Relaxed crystal structures

AgInTe2 (I-42d), relaxed in PBE:
{"group": "I-42d", "cell": {"a": 6.569, "c": 12.998}, "sites": [["Ag", "4a", 0, 0, 0], ["In", "4b", 0, 0, 0.5], ["Te", "8d", 0.2445, 0.25, 0.125]]}

TlAgTe (Pnma), relaxed in PBE:
{"group": "Pnma", "cell": {"a": 8.767, "b": 4.936, "c": 8.056}, "sites": [["Tl", "4c", -0.0127, 0.25, 0.6823], ["Ag", "4c", 0.1688, 0.25, 0.0877], ["Te", "4c", 0.8137, 0.25, 0.0971]]}

AgSbTe2 (Fd-3m), relaxed in PBE:
{"group": "Fd-3m", "origin": 2, "cell": {"a": 12.236}, "sites": [["Ag", "16c", 0, 0, 0], ["Sb", "16d", 0.5, 0.5, 0.5], ["Te", "32e", 0.2459, 0.2459, 0.2459]]}

Ag2Te (P21/c), relaxed in PBE:
{"group": "P2_1/n", "cell": {"a": 4.875, "b": 8.032, "c": 8.004, "beta": 93.36}, "sites": [["Ag", "4e", 0.9793, 0.0732, 0.3222], ["Ag", "4e", 0.4581, 0.3221, 0.4645], ["Te", "4e", 0.4792, 0.224, 0.1331]]}

Ag2Te (Cmcm), relaxed in PBE:
{"group": "Cmcm", "cell": {"a": 4.764, "b": 8.603, "c": 8.256}, "sites": [["Ag", "4a", 0, 0, 0], ["Ag", "4c", 0, 0.5303, 0.25], ["Te", "4c", 0, 0.1996, 0.25]]}

Ag2TeSe (Pca21), relaxed in PBE:
{"group": "Pca2_1", "cell": {"a": 8.042, "b": 6.265, "c": 8.193}, "sites": [["Ag", "4a", 0.1327, 0.2104, 0.866], ["Ag", "4a", 0.8864, 0.3081, 0.1289], ["Te", "4a", 0.0763, 0.8811, 0.1031], ["Se", "4a", 0.9296, 0.6169, 0.8984]]}

Ag2TeSe (P212121), relaxed in PBE:
{"group": "P2_12_12_1", "cell": {"a": 6.211, "b": 8.04, "c": 8.217}, "sites": [["Ag", "4a", 0.4998, 0.113, 0.8735], ["Ag", "4a", 0.591, 0.8704, 0.1452], ["Te", "4a", 0.1657, 0.0688, 0.11], ["Se", "4a", 0.8955, 0.9213, 0.9066]]}

AgTe (Pbca), relaxed in PBE:
{"group": "Pbca", "cell": {"a": 6.496, "b": 8.221, "c": 8.447}, "sites": [["Ag", "8c", 0.4538, 0.1166, 0.8715], ["Te", "8c", 0.1378, 0.0776, 0.1051]]}

Ag2Te (P212121), relaxed in PBE:
{"group": "P2_12_12_1", "cell": {"a": 4.593, "b": 7.564, "c": 8.198}, "sites": [["Ag", "4a", 0.7315, 0.1498, 0.419], ["Ag", "4a", 0.5183, 0.7887, 0.389], ["Te", "4a", 0.1114, 1, 0.1731]]}

Ag8Te5Se3 (P1), relaxed in PBE:
{"group": "P1", "cell": {"a": 8.073, "b": 6.343, "c": 8.242, "alpha": 89.09, "beta": 90.2, "gamma": 89.98}, "sites": [["Ag", "1a", 0.129, 0.209, 0.867], ["Ag", "1a", 0.8598, 0.8202, 0.3531], ["Ag", "1a", 0.6068, 0.7883, 0.8696], ["Ag", "1a", 0.361, 0.2226, 0.3574], ["Ag", "1a", 0.8827, 0.2804, 0.13], ["Ag", "1a", 0.1083, 0.7053, 0.6077], ["Ag", "1a", 0.3824, 0.6579, 0.1358], ["Ag", "1a", 0.6127, 0.3103, 0.6225], ["Te", "1a", 0.0843, 0.8755, 0.1001], ["Te", "1a", 0.9247, 0.127, 0.5953], ["Te", "1a", 0.5686, 0.1109, 0.1017], ["Te", "1a", 0.4186, 0.8908, 0.5944], ["Te", "1a", 0.9189, 0.6035, 0.8847], ["Se", "1a", 0.0663, 0.393, 0.3898], ["Se", "1a", 0.4286, 0.3773, 0.8931], ["Se", "1a", 0.5731, 0.63, 0.4007]]}
